Relaxed point defects in Bi3TeSe3 (P21/m)

Each is one defect in a periodic cell, named by the atoms that it adds and removes. Nearby atoms may have rearranged, and its site needn't be the most stable one. Unless it was free, the lattice is the bulk crystal's, which may come from another functional.

One Te vacancy (Bi24Se24Te7), relaxed in r2SCAN+rVV10:
55
Lattice="-0.123 -8.2729 11.9046 9.2984 16.5458 -11.8776 0.123 24.8186 -11.9046" pbc="T T T"
Bi 6.17 30.003 -16.469
Se 8.113 27.909 -16.376
Se 8.122 32.061 -16.278
Bi 3.333 27.893 -13.651
Bi 8.235 23.815 -13.621
Bi 8.235 27.887 -13.621
Bi 8.201 32.043 -13.489
Te 5.829 25.851 -13.308
Te 5.829 29.919 -13.322
Te 3.71 19.636 -10.4
Te 3.411 23.809 -10.393
Se 8.204 15.317 -10.324
Se 8.204 19.839 -10.324
Se 8.153 23.902 -10.326
Se 8.153 27.8 -10.326
Bi 1.155 21.619 -10.191
Bi 6.091 21.647 -10.088
Bi 5.974 25.851 -10.032
Se 1.323 17.578 -7.452
Se 5.499 13.378 -7.38
Se 5.533 17.578 -7.442
Se 1.277 21.676 -7.43
Se 5.499 21.778 -7.38
Bi 3.369 15.561 -7.336
Bi 3.369 19.595 -7.336
Se 5.426 25.851 -7.344
Bi 3.248 23.791 -7.247
Bi 5.858 17.578 -4.716
Bi 6.047 13.426 -4.564
Se 3.753 15.485 -4.458
Se 7.99 15.52 -4.471
Se 3.753 19.671 -4.458
Se 3.799 7.236 -4.412
Se 3.799 11.374 -4.412
Se 7.999 11.367 -4.373
Bi 5.965 9.305 -4.224
Bi 3.273 7.275 -1.696
Bi 3.273 11.335 -1.696
Bi 3.21 15.536 -1.746
Se 1.182 9.305 -1.557
Bi 8.078 11.385 -1.585
Se 1.212 5.214 -1.537
Se 1.212 13.396 -1.537
Se 1.058 17.578 -1.47
Te 5.706 13.51 -1.417
Bi 5.802 9.305 -1.021
Te 3.288 3.074 1.511
Te 3.587 7.247 1.504
Bi 1.032 5.264 1.713
Bi 1.02 9.305 1.692
Bi 0.948 1.032 1.8
Bi 5.968 5.236 1.817
Se 1.154 5.207 4.475
Se 1.089 1.032 4.556
Bi 3.125 3.092 4.657
